Relaxed structures from a DFT study of N on O's site in amorphous InGaZnO4 of low density (5.53 g/cm³)

They can include metastable forms and reference structures, such as a clean host or a free molecule. Learned potentials proposed many of the starting structures, and made any amorphous part.

A periodic cell (Ga24In24NO95Zn24, charge -1), relaxed in HSE06:
168
Lattice="13.1425 0 0 0 13.1425 0 0 0 13.1425" pbc="T T T"
O 3.705 0.024 0.045
Zn 5.379 4.399 0.025
Zn 9.952 7.161 0.124
Zn 7.481 2.099 0.244
O 11.832 7.272 0.269
O 5.414 10.731 0.339
O 11.271 1.082 0.358
O 3.589 5.11 0.554
O 11.273 4.16 0.765
Ga 6.618 12.08 0.893
Ga 8.376 9.618 0.954
In 11.685 10.018 1.141
Zn 2.354 3.619 1.232
In 12.725 5.592 1.183
O 4.127 7.845 1.217
Ga 2.282 8.313 1.227
O 6.998 8.372 1.206
O 2.78 10.105 1.265
O 0.853 13.007 1.281
O 6.184 5.447 1.467
Ga 5.333 9.256 1.485
O 8.07 11.26 1.513
Ga 12.272 0.401 1.704
O 9.061 6.226 1.7
O 9.975 9.009 1.67
In 9.429 4.143 1.754
Zn 3.964 0.62 1.851
Ga 4.502 6.149 1.964
O 8.079 2.458 2.07
O 5.913 0.042 2.245
O 3.601 2.446 2.228
Ga 7.28 6.77 2.176
O 0.23 9.537 2.241
O 11.599 11.85 2.166
In 1.587 11.358 2.331
O 0.95 4.366 2.424
O 1.544 7.172 2.586
O 11.934 6.803 2.979
O 12.262 1.672 3.064
O 5.631 9.937 3.166
O 3.592 5.187 3.339
In 10.036 7.774 3.291
O 3.337 12.459 3.311
Ga 0.127 8.078 3.399
In 6.948 1.64 3.521
O 5.42 6.997 3.454
Ga 3.9 3.37 3.738
O 10.234 4.022 3.678
Ga 1.628 5.506 3.814
O 7.998 7.499 3.753
In 5.314 11.825 3.875
O 0.738 11.831 4.124
In 10.507 2.013 4.172
In 0.265 2.937 4.241
O 10.99 9.552 4.253
In 11.868 11.411 4.253
O 5.586 3.089 4.372
Zn 11.416 5.405 4.453
Zn 6.252 8.603 4.465
O 2.33 3.384 4.768
O 0.07 4.912 4.838
Ga 4.179 6.592 4.832
O 6.158 0.328 4.883
O 10.863 13.11 4.902
O 8.631 1.614 4.977
In 2.289 12.906 5.089
O 2.383 6.503 5.175
O 0.213 8.295 5.211
O 10.34 6.887 5.268
Zn 8.385 6.67 5.539
O 4.54 8.278 5.638
O 0.944 1.266 5.757
O 11.736 2.511 5.821
O 5.25 10.986 5.788
Zn 6.076 4.278 5.939
Zn 9.144 12.936 5.851
O 3.646 1.298 5.961
In 11.461 8.562 5.997
O 8.014 11.468 5.979
Ga 5.453 1.381 6.223
O 5 5.742 6.247
O 7.3 8.178 6.245
O 7.982 4.944 6.318
Ga 2.304 2.461 6.391
Zn 8.398 2.923 6.385
Zn 1.481 7.48 6.53
O 2.56 11.561 6.538
In 12.151 0.495 6.624
In 3.712 9.878 6.628
O 12.351 11.471 6.639
O 6.51 2.684 6.934
Ga 6.466 11.756 6.917
Zn 8.129 9.764 6.986
In 5.675 7.425 7.343
O 9.976 9.426 7.327
Zn 0.941 10.885 7.379
O 5.704 0.13 7.573
Zn 11.617 3.284 7.594
O 1.939 9.136 7.576
O 10.121 13.074 7.628
O 9.572 3.165 7.938
O 11.992 8.045 7.937
O 2.222 3.253 7.963
Zn 10.861 11.225 8.006
In 8.196 5.06 8.403
O 1.442 6.667 8.358
O 4.633 8.971 8.369
O 6.942 10.676 8.352
O 12.277 1.468 8.487
O 12.447 4.637 8.578
Zn 1.28 4.783 8.718
Ga 10.289 8.11 8.658
O 9.865 6.288 8.762
O 6.645 6.395 8.826
In 9.597 1.393 9.042
O 1.232 11.724 9.094
Ga 0.12 7.631 9.154
Ga 5.908 0.683 9.299
O 5.019 2.354 9.624
Zn 3.07 2.67 9.638
In 2.82 8.647 9.557
O 7.693 0.758 9.683
Ga 11.303 5.447 9.728
O 11.43 10.664 9.729
In 5.646 10.302 9.916
Ga 0.092 1.201 10.019
O 9.421 8.859 10.041
In 2.974 12.222 10.03
O 7.703 3.976 10.142
O 1.976 1.133 10.303
O 0.823 8.901 10.3
Zn 5.53 6.777 10.435
O 12.18 6.886 10.44
N 5.033 12.566 10.379
O 2.199 4.272 10.518
O 3.614 7.037 10.515
Ga 5.984 3.499 10.676
O 3.718 10.177 10.691
In 0.15 10.949 10.72
O 6.432 8.547 10.831
O 10.434 4.398 10.911
O 9.994 1.355 11.048
O 12.726 2.694 11.058
Ga 8.135 8.131 11.175
Ga 10.304 10.162 11.168
O 12.818 13.02 11.256
Zn 8.337 13.111 11.324
O 5.399 5.079 11.351
Ga 8.728 4.717 11.501
O 9.618 11.762 11.717
Ga 1.001 3.574 11.751
O 1.889 11.639 11.848
O 8.629 6.499 11.877
Zn 5.157 0.6 12.036
In 2.665 6.018 11.993
Zn 12.997 7.914 12.016
Zn 11.03 13.03 11.984
O 11.941 9.97 12.241
In 10.981 2.829 12.297
O 5.846 2.612 12.37
O 9.059 9.129 12.445
In 1.651 0.44 12.573
O 0.818 5.135 12.676
Zn 3.558 10.957 12.708
O 7.041 0.233 12.767
O 1.663 7.741 12.777
O 8.774 3.528 12.899
O 1.748 2.446 12.969
